Relaxed structures from a DFT study of Al on Si's site next to a vacancy of N in Si2N2O (Cmc21)

They can include metastable forms, forms that only their symmetry keeps from distorting, and reference structures, such as a clean host or a free molecule. Many lattices were held, and may come from another functional. Learned potentials proposed many of the starting structures, and made any amorphous part.

A supercell with the defect (1 Al, 63 N, 32 O and 63 Si atoms, charge +1, net moment 1 μB), relaxed in HSE06:
159
Lattice="4.4423 8.2515 -9.7118 -4.4423 -8.2515 -9.7118 -13.327 -2.7505 0" pbc="T T T"
N -1.979 -0.678 -18.675
Si -7.296 -0.849 -16.981
Si -1.668 -0.837 -16.993
Si -10.378 -0.708 -17.041
O -13.457 -3.925 -16.676
O -8.902 -1.209 -16.708
N -2.611 -2.069 -16.25
N -2.018 0.677 -16.255
N -6.387 -2.085 -16.223
N -6.968 0.671 -16.244
Si -10.426 -4.708 -14.559
Si -7.308 -4.686 -14.553
Si -2.893 -1.919 -14.566
Si -7.311 0.826 -14.565
Si -1.584 0.821 -14.615
Si -11.73 -1.899 -14.498
Si -6.017 -1.927 -14.547
Si -10.456 0.862 -14.545
O 0.034 1.16 -14.539
O -8.87 -4.36 -14.259
O -4.455 -1.584 -14.272
O -8.888 1.162 -14.337
N -10.836 -6.191 -13.78
N -11.348 -3.419 -13.843
N -6.382 -3.439 -13.808
N -2.497 -3.425 -13.817
N -10.816 -0.659 -13.797
N -6.95 -0.679 -13.804
N -1.93 -0.678 -13.834
N -6.386 2.062 -13.822
N -2.441 2.073 -13.815
Si -1.561 -0.832 -12.159
Si -5.989 1.919 -12.157
Si -10.453 -6.345 -12.118
Si -7.307 -6.335 -12.135
Si -11.733 -3.585 -12.146
Si -6.015 -3.577 -12.134
Si -2.874 -3.571 -12.148
Si -10.437 -0.817 -12.108
Si -7.294 -0.812 -12.123
Si -2.843 1.914 -12.15
Si -1.577 4.674 -12.143
Si 1.564 4.684 -12.133
O -8.879 -6.662 -11.881
O -13.308 -3.897 -11.946
O -4.441 -3.889 -11.889
O -8.87 -1.123 -11.876
O -4.418 1.584 -11.927
O -0.003 4.36 -11.896
N -15.28 -7.566 -11.387
N -11.389 -7.58 -11.366
N -10.824 -4.824 -11.385
N -6.938 -4.82 -11.385
N -11.365 -2.074 -11.396
N -6.386 -2.064 -11.38
N -2.482 -2.067 -11.39
N -10.838 0.688 -11.383
N -6.916 0.699 -11.363
N -1.923 0.672 -11.394
N -6.348 3.433 -11.42
N -2.478 3.419 -11.39
N 1.946 6.186 -11.384
Si -5.976 3.61 -9.761
Si -16.222 -10.184 -9.73
Si -14.922 -7.404 -9.726
Si -11.77 -7.434 -9.7
Si -6.027 -7.422 -9.707
Si -10.459 -4.677 -9.709
Si -7.316 -4.667 -9.717
Si -11.736 -1.928 -9.715
Si -6.015 -1.908 -9.709
Si -2.869 -1.906 -9.722
Si -10.478 0.84 -9.706
Si -1.546 0.818 -9.722
Si -7.33 0.855 -9.697
Si -2.833 3.56 -9.718
Si -1.591 6.321 -9.71
Si 1.548 6.333 -9.719
O -4.455 -7.098 -9.453
O -8.888 -4.358 -9.468
O -4.44 -1.591 -9.473
O 0.022 1.137 -9.488
O -8.904 1.176 -9.47
O -4.41 3.841 -9.476
O -0.023 6.659 -9.48
O -13.35 -7.133 -9.438
N -6.92 4.833 -9.053
N -10.859 -6.182 -8.956
N -6.95 -6.174 -8.962
N -11.369 -3.43 -8.957
N -6.4 -3.417 -8.958
N -2.509 -3.422 -8.958
N -10.825 -0.677 -8.963
N -1.935 -0.682 -8.958
N -2.438 2.068 -8.959
N 1.915 4.823 -8.957
N -15.309 -8.926 -8.943
N -11.408 -8.947 -8.942
N -6.924 -0.649 -8.949
N -6.502 2.166 -8.881
N -1.956 4.82 -8.947
Al -7.509 4 -7.598
Si -10.484 -6.328 -7.286
Si -7.35 -6.32 -7.299
Si -11.748 -3.577 -7.285
Si -6.037 -3.58 -7.287
Si -2.908 -3.548 -7.295
Si -10.46 -0.821 -7.287
Si -7.311 -0.832 -7.279
Si -1.554 -0.832 -7.286
Si -2.825 1.897 -7.295
Si -1.594 4.651 -7.276
Si 1.527 4.661 -7.285
Si -5.932 1.859 -7.249
O -8.917 -6.653 -7.056
O -13.316 -3.927 -7.052
O -4.38 1.459 -7.139
O -4.459 -3.908 -7.04
O -8.886 -1.137 -7.048
O -0.032 4.287 -7.043
N -15.298 -7.561 -6.515
N -10.834 -4.822 -6.527
N -6.954 -4.823 -6.534
N -11.381 -2.066 -6.534
N -6.396 -2.077 -6.526
N -2.494 -2.068 -6.526
N -10.837 0.692 -6.54
N -6.91 0.656 -6.51
N -1.897 0.676 -6.524
N -6.278 3.346 -6.488
N -2.534 3.416 -6.525
Si -10.45 -4.675 -4.858
Si -7.301 -4.675 -4.858
Si -11.742 -1.918 -4.858
Si -6.021 -1.919 -4.854
Si -2.875 -1.905 -4.852
Si -10.456 0.839 -4.869
Si -7.309 0.825 -4.844
Si -1.551 0.824 -4.847
O -8.875 -4.381 -4.604
O -4.447 -1.589 -4.621
O 0.017 1.15 -4.593
O -8.882 1.164 -4.636
N -11.366 -3.427 -4.106
N -6.385 -3.43 -4.103
N -2.511 -3.422 -4.098
N -10.819 -0.67 -4.114
N -6.947 -0.685 -4.09
N -1.934 -0.685 -4.097
N -2.488 2.057 -4.096
Si -11.745 -3.573 -2.436
Si -10.464 -0.82 -2.442
Si -7.323 -0.833 -2.421
Si -1.56 -0.829 -2.423
O -13.314 -3.916 -2.185
O -8.897 -1.145 -2.174
N -6.409 -2.08 -1.667
N -11.403 -2.046 -1.695
N -1.934 0.68 -1.671
